Relaxed structures: Pmmn CuTe(001) on P63/mmc Ru(0001)

6 cells of CuTe(001) on 12 of Ru(0001), with [010] along [1-210]; the film is strained by +1.6% and −2.5% in the plane and +0.2% along its normal. The learned potential PET-MAD placed the film on the substrate, for up to three pairs of terminations. DFT then relaxed up to 6 Å on each side of the interface, with the rest of the substrate held and the rest of the film rigid, and the same atoms of each slab alone.

The interface (24 Cu, 72 Ru and 24 Te atoms), relaxed in r2SCAN+rVV10:
120
Lattice="-4.0487 -7.0126 0 8.0975 -4.6751 0 0 0 38.4" pbc="T T F"
Ru 4.05 -10.131 7.326
Ru 0.001 -7.793 7.326
Ru 2.7 -7.793 7.326
Ru 5.399 -7.793 7.326
Ru -1.349 -5.455 7.326
Ru 1.35 -5.455 7.326
Ru 4.05 -5.455 7.326
Ru 6.749 -5.455 7.326
Ru 0.001 -3.118 7.326
Ru 2.7 -3.118 7.326
Ru 5.399 -3.118 7.326
Ru 1.35 -0.78 7.326
Ru 1.35 -8.571 9.378
Ru 4.049 -8.571 9.378
Ru -2.699 -6.233 9.378
Ru 0 -6.233 9.378
Ru 2.699 -6.233 9.378
Ru 5.399 -6.233 9.378
Ru -1.349 -3.896 9.378
Ru 1.35 -3.896 9.378
Ru 4.049 -3.896 9.378
Ru 6.748 -3.896 9.378
Ru 0 -1.558 9.378
Ru 2.699 -1.558 9.378
Ru 4.048 -10.13 11.529
Ru -0.001 -7.793 11.529
Ru 2.699 -7.793 11.529
Ru 5.398 -7.793 11.529
Ru -1.35 -5.455 11.529
Ru 1.349 -5.455 11.529
Ru 4.048 -5.455 11.529
Ru 6.747 -5.455 11.529
Ru -0.001 -3.118 11.529
Ru 2.699 -3.118 11.529
Ru 5.398 -3.118 11.529
Ru 1.349 -0.78 11.529
Ru 1.341 -8.567 13.688
Ru 4.041 -8.567 13.68
Ru -2.708 -6.23 13.687
Ru -0.008 -6.225 13.684
Ru 2.687 -6.234 13.679
Ru 5.39 -6.23 13.692
Ru -1.359 -3.891 13.683
Ru 1.338 -3.89 13.678
Ru 4.043 -3.887 13.679
Ru 6.739 -3.893 13.68
Ru -0.01 -1.554 13.683
Ru 2.687 -1.557 13.684
Ru 4.047 -10.13 15.81
Ru -0.006 -7.789 15.812
Ru 2.708 -7.791 15.807
Ru 5.394 -7.797 15.818
Ru -1.346 -5.451 15.814
Ru 1.353 -5.46 15.8
Ru 4.039 -5.45 15.806
Ru 6.75 -5.45 15.817
Ru -0.005 -3.115 15.822
Ru 2.705 -3.118 15.8
Ru 5.401 -3.126 15.808
Ru 1.348 -0.786 15.814
Ru 2.703 -10.899 17.848
Ru 4.041 -8.58 17.848
Ru 0.006 -6.232 17.839
Ru 2.684 -6.242 17.844
Ru -1.352 -3.88 17.846
Ru 4.048 -3.879 17.844
Ru -0.015 -1.565 17.846
Ru 2.701 -1.565 17.839
Ru 1.351 -8.573 17.864
Ru -2.692 -6.239 17.904
Ru 5.387 -6.228 17.897
Ru 1.347 -3.895 17.868
Te 4.059 -10.134 20.134
Te -1.223 -7.083 20.09
Te 6.718 -6.994 20.148
Te 3.923 -5.381 20.079
Te 1.399 -8.597 20.537
Te 1.262 -3.842 20.532
Cu 5.404 -8.571 21.908
Cu 7.422 -5.065 21.908
Cu 2.531 -6.903 22.052
Cu 0.156 -5.558 22.052
Cu 4.551 -3.412 22.053
Cu 2.197 -2.026 22.05
Cu -2.221 -6.506 22.465
Cu 4.894 -5.939 22.473
Cu 2.994 -9.518 22.568
Cu -0.276 -2.955 22.601
Cu 2.451 -4.527 22.836
Cu 0.235 -7.923 22.878
Te 4.074 -7.77 24.081
Te -1.38 -4.697 24.089
Te 6.068 -4.314 24.082
Te 0.68 -1.126 24.087
Te 1.356 -6.223 24.376
Te 3.37 -2.73 24.376
Te 4.386 -10.319 27.321
Te 1.686 -8.761 27.321
Te -1.013 -7.203 27.321
Te 6.41 -6.813 27.321
Te 3.711 -5.255 27.321
Te 1.012 -3.696 27.321
Cu 5.4 -8.567 28.944
Cu 2.701 -7.008 28.944
Cu 0.002 -5.45 28.944
Cu 7.425 -5.061 28.944
Cu 4.725 -3.502 28.944
Cu 2.026 -1.944 28.944
Cu 3.035 -9.548 29.535
Cu 0.336 -7.99 29.535
Cu -2.363 -6.431 29.535
Cu 5.059 -6.042 29.535
Cu 2.36 -4.483 29.535
Cu -0.339 -2.925 29.535
Te 4.047 -7.794 31.169
Te 1.348 -6.236 31.169
Te -1.352 -4.678 31.169
Te 6.071 -4.288 31.169
Te 3.372 -2.73 31.169
Te 0.673 -1.171 31.169

The strained slab of Pmmn CuTe(001) alone (24 Cu and 24 Te atoms), relaxed in r2SCAN+rVV10:
48
Lattice="-4.0487 -7.0126 0 8.0975 -4.6751 0 0 0 24" pbc="T T F"
Te 4.372 -10.318 6.627
Te 1.671 -8.763 6.624
Te -1.029 -7.204 6.625
Te 6.395 -6.813 6.629
Te 3.696 -5.259 6.625
Te 0.996 -3.695 6.627
Cu 5.377 -8.564 8.266
Cu 2.679 -7.01 8.258
Cu -0.02 -5.45 8.257
Cu 7.4 -5.054 8.258
Cu 4.69 -3.493 8.256
Cu 2.018 -1.949 8.261
Cu 3.008 -9.533 8.85
Cu 0.316 -7.978 8.853
Cu -2.377 -6.421 8.851
Cu 5.04 -6.029 8.851
Cu 2.344 -4.477 8.852
Cu -0.349 -2.917 8.852
Te 4.037 -7.79 10.474
Te 1.333 -6.229 10.474
Te -1.363 -4.67 10.475
Te 6.056 -4.281 10.473
Te 3.356 -2.722 10.477
Te 0.657 -1.161 10.472
Te 4.382 -10.319 13.529
Te 1.682 -8.761 13.529
Te -1.017 -7.202 13.529
Te 6.406 -6.813 13.529
Te 3.707 -5.254 13.529
Te 1.008 -3.696 13.529
Cu 5.396 -8.567 15.151
Cu 2.697 -7.008 15.151
Cu -0.002 -5.45 15.151
Cu 7.421 -5.06 15.151
Cu 4.721 -3.502 15.151
Cu 2.022 -1.943 15.151
Cu 3.031 -9.548 15.743
Cu 0.332 -7.989 15.743
Cu -2.367 -6.431 15.743
Cu 5.056 -6.041 15.743
Cu 2.356 -4.483 15.743
Cu -0.343 -2.925 15.743
Te 4.043 -7.794 17.376
Te 1.344 -6.236 17.376
Te -1.355 -4.677 17.376
Te 6.067 -4.288 17.376
Te 3.368 -2.729 17.376
Te 0.669 -1.171 17.376
